Relaxed surfaces of AgHg2AlSe4 (I-4)

Miller indices refer to the conventional cell with roughly a = 6.0 Å, c = 11.8 Å. A slab's termination, or an adsorbate's site, needn't be the most stable one. Unless it was free, the lattice is the bulk crystal's, which may come from another functional.

A (001) slab (3 Ag, 3 Al, 6 Hg and 12 Se atoms), relaxed in r2SCAN with the first 14 atoms held:
24
Lattice="5.987 0 0 0 5.987 0 0 0 32.4824" pbc="T T F"
Se 1.638 1.39 11.635
Se 4.349 4.597 11.635
Hg 0 0 13.227
Ag 2.993 2.993 13.227
Se 4.597 1.638 14.82
Se 1.39 4.349 14.82
Hg 2.993 0 16.241
Al 0 2.993 16.241
Se 1.356 1.603 17.662
Se 4.631 4.384 17.662
Ag 0 0 19.255
Hg 2.993 2.993 19.255
Se 4.384 1.356 20.847
Se 1.603 4.631 20.847
Ag 0 0 8.582
Se 4.088 1.554 8.735
Se 1.899 4.433 8.735
Hg 0 2.993 9.906
Al 2.993 0 10.21
Hg 0 2.993 22.193
Al 2.993 0 22.255
Se 1.889 1.542 23.806
Se 4.098 4.445 23.806
Hg 0 0 24.035

A (110) slab (6 Ag, 6 Al, 12 Hg and 24 Se atoms), relaxed in r2SCAN with the first 24 atoms held:
48
Lattice="8.4668 0 0 0 12.0549 0 0 0 27.1003" pbc="T T F"
Se 6.375 4.435 11.258
Se 2.141 10.462 11.258
Hg 0 0 11.433
Ag 4.233 0 11.433
Ag 0 6.027 11.433
Hg 4.233 6.027 11.433
Se 2.092 4.435 11.609
Se 6.326 10.462 11.609
Se 4.058 1.593 13.526
Se 8.292 7.62 13.526
Se 0.175 1.593 13.575
Al 2.117 3.014 13.55
Hg 6.35 3.014 13.55
Se 4.409 7.62 13.575
Hg 2.117 9.041 13.55
Al 6.35 9.041 13.55
Se 2.141 4.435 15.492
Se 6.375 10.462 15.492
Ag 0 0 15.667
Hg 4.233 0 15.667
Hg 0 6.027 15.667
Ag 4.233 6.027 15.667
Se 6.326 4.435 15.842
Se 2.092 10.462 15.842
Se 2.427 10.231 7.138
Se 6.383 4.124 7.223
Ag 0.969 11.972 8.031
Hg 7.736 5.936 8.095
Se 4.651 1.293 9.075
Se 3.946 7.396 9.13
Al 2.277 9.204 9.152
Al 6.343 2.975 9.289
Se 0.007 1.744 9.423
Se 0.15 7.824 9.444
Hg 6.067 8.61 9.789
Hg 2.627 2.519 9.896
Hg 5.84 8.546 17.204
Hg 2.4 2.582 17.311
Se 8.317 1.797 17.656
Se 8.46 7.771 17.677
Al 2.124 9.003 17.811
Al 6.19 3.176 17.948
Se 4.521 1.369 17.97
Se 3.815 7.32 18.025
Hg 0.731 11.964 19.006
Ag 7.498 5.944 19.069
Se 2.084 10.151 19.877
Se 6.04 4.204 19.962

A (001) slab (3 Ag, 3 Al, 6 Hg and 12 Se atoms), relaxed in r2SCAN with the first 12 atoms held:
24
Lattice="5.987 0 0 0 5.987 0 0 0 30.8899" pbc="T T F"
Hg 0 0 11.635
Ag 2.993 2.993 11.635
Se 4.597 1.638 13.227
Se 1.39 4.349 13.227
Hg 2.993 0 14.649
Al 0 2.993 14.649
Se 1.356 1.603 16.07
Se 4.631 4.384 16.07
Ag 0 0 17.662
Hg 2.993 2.993 17.662
Se 4.384 1.356 19.255
Se 1.603 4.631 19.255
Se 4.953 0.811 7.192
Se 1.034 5.176 7.192
Al 2.993 0 8.576
Hg 0 2.993 8.583
Se 1.709 1.456 10.008
Se 4.278 4.531 10.008
Al 2.993 0 20.683
Hg 0 2.993 20.921
Se 1.433 1.107 22.147
Se 4.553 4.88 22.147
Ag 2.993 2.993 22.338
Hg 0 0 25.215

A (101) slab (6 Ag, 6 Al, 12 Hg and 24 Se atoms), relaxed in r2SCAN with the first 22 atoms held:
48
Lattice="5.987 0 0 0 13.4598 0 0 0 30.4863" pbc="T T F"
Se 4.597 2.038 11.727
Se 1.603 8.767 11.727
Hg 2.993 0.036 12.562
Hg 0 6.766 12.562
Se 1.638 4.78 13.366
Se 4.631 11.51 13.366
Hg 0 2.735 13.903
Hg 2.993 9.465 13.903
Se 1.39 0.58 14.661
Se 4.384 7.31 14.661
Al 2.993 5.435 15.243
Al 0 12.164 15.243
Se 4.349 3.543 15.856
Se 1.356 10.273 15.856
Ag 2.993 1.404 16.584
Ag 0 8.134 16.584
Se 1.603 6.104 17.089
Se 4.597 12.834 17.089
Hg 0 4.103 17.924
Hg 2.993 10.833 17.924
Se 1.638 2.117 18.728
Se 4.631 8.847 18.728
Se 1.961 7.559 7.761
Se 4.756 0.482 7.97
Hg 2.949 2.091 8.41
Hg 0.051 6.638 8.938
Se 4.562 9.791 9.02
Se 1.015 3.4 9.164
Hg 3.213 11.882 9.246
Al 2.968 8.165 9.821
Al 5.952 1.352 9.884
Se 4.211 6.16 10.554
Se 1.265 12.891 10.565
Ag 2.771 3.88 11.144
Ag 5.776 10.621 11.181
Hg 5.963 0.05 19.333
Hg 2.756 7.089 19.423
Se 4.337 4.744 19.907
Se 1.308 11.322 19.904
Al 3.035 2.853 20.547
Al 5.868 9.468 20.78
Se 4.165 0.797 21.235
Ag 0.405 5.346 21.369
Se 1.377 7.723 21.464
Ag 3.127 11.099 21.574
Hg 0.049 2.157 22.117
Se 1.979 3.591 22.591
Se 5.084 10.297 22.773

A (102) slab (5 Ag, 5 Al, 10 Hg and 20 Se atoms), relaxed in r2SCAN with the first 8 atoms held:
40
Lattice="5.987 0 0 0 16.9911 0 0 0 23.1917" pbc="T T F"
Se 1.603 6.468 11.448
Hg 0 0.057 11.608
Hg 0 4.305 11.608
Ag 0 8.553 11.608
Se 1.356 10.812 11.593
Al 0 12.801 11.608
Se 1.39 14.764 11.648
Se 1.638 2.167 11.744
Se 1.343 2.042 7.021
Se 1.598 10.632 6.969
Se 1.594 15.242 7.209
Se 1.716 6.444 7.471
Ag 0.641 12.889 7.766
Hg 0.381 4.273 7.945
Al 0.442 0.122 7.985
Hg 0.246 8.739 8.007
Ag 2.698 2.124 9.266
Hg 2.757 10.85 9.27
Se 4.542 0.128 9.361
Hg 2.981 14.746 9.411
Se 4.265 4.329 9.521
Al 3.013 6.395 9.467
Se 4.242 8.451 9.615
Se 4.69 12.734 9.566
Se 4.506 12.967 13.509
Se 4.298 0.116 13.697
Hg 3.087 10.744 13.707
Al 3.005 2.163 13.772
Se 4.427 4.123 13.79
Se 4.482 8.457 13.788
Hg 2.769 6.156 13.863
Ag 2.642 14.985 14.024
Al 0.373 8.622 15.135
Hg 0.411 0.046 15.325
Ag 0.555 4.37 15.329
Hg 0.41 12.95 15.319
Se 1.832 2.2 15.817
Se 1.458 10.552 15.885
Se 1.397 6.731 16.023
Se 1.516 14.953 16.38

A (103) slab (4 Ag, 4 Al, 8 Hg and 16 Se atoms), relaxed in r2SCAN with the first 12 atoms held:
32
Lattice="5.987 0 0 -2.9935 10.8157 0 0 0 27.3171" pbc="T T F"
Se 1.39 1.112 11.366
Hg 0 3.359 11.776
Se 1.638 5.401 12.323
Hg 0 7.524 12.61
Se 1.603 9.676 12.877
Ag 2.993 0.874 13.444
Se 4.349 3.092 13.873
Al 2.993 5.039 14.278
Se -1.603 6.956 14.703
Hg 2.993 9.204 15.112
Se 1.638 0.43 15.66
Hg 0 2.553 15.946
Se 1.417 2.352 7.158
Se 1.343 6.184 7.704
Al 0.45 4.1 8.282
Se 1.758 10.345 8.893
Hg 2.928 1.413 8.978
Hg 0.33 8.139 9.021
Se 4.528 3.833 9.623
Ag 2.788 5.834 9.859
Se -1.75 8.004 10.611
Al 2.981 10.069 10.935
Se 1.417 4.866 16.117
Ag -0.344 6.891 17.059
Se 1.359 9.002 17.25
Al 3.049 0.23 17.639
Hg 3.094 5.194 17.928
Se 4.192 2.317 17.959
Hg 3.48 8.724 18.827
Ag 0.113 1.225 19.07
Se -1.407 6.421 19.446
Se -0.974 10.643 19.765

A (105) slab (5 Ag, 5 Al, 10 Hg and 20 Se atoms), relaxed in r2SCAN with the first 17 atoms held:
40
Lattice="5.987 0 0 -2.9935 16.1355 0 0 0 26.8479" pbc="T T F"
Al 2.993 14.484 11.114
Se 1.638 9.69 11.513
Ag 2.993 5.028 11.673
Se 1.39 0.137 11.926
Hg 0 11.708 12.232
Se 4.349 7.11 12.551
Hg 0 2.252 12.791
Se 1.603 13.758 12.939
Al 2.993 8.931 13.35
Se 1.638 4.136 13.749
Ag 0 15.61 13.909
Se -1.603 10.719 14.162
Hg 0 6.154 14.468
Se 4.349 1.557 14.788
Hg 2.993 12.834 15.028
Se 1.603 8.204 15.175
Al 2.993 3.377 15.587
Se 1.893 2.435 8.079
Ag 0.19 0.668 8.488
Se 1.676 14.96 9.146
Se 1.736 5.936 9.41
Al 0.742 3.826 9.559
Hg 2.951 0.632 9.79
Se -1.251 13.061 10.191
Ag 3.258 11.161 10.432
Se 4.758 3.249 10.638
Hg 0.332 7.34 10.941
Se -1.232 14.666 15.961
Ag -0.125 10.058 16.335
Se 4.506 5.049 16.434
Hg 0.052 0.446 16.607
Hg 3.474 7.503 16.81
Se 1.502 12.014 17.059
Se 1.447 2.825 17.379
Al 0.147 13.806 17.824
Hg 3.045 1.176 18.266
Se -1.006 8.64 18.473
Se 1.676 15.538 18.743
Hg -1.551 11.041 18.842
Se -1.31 13.36 19.62
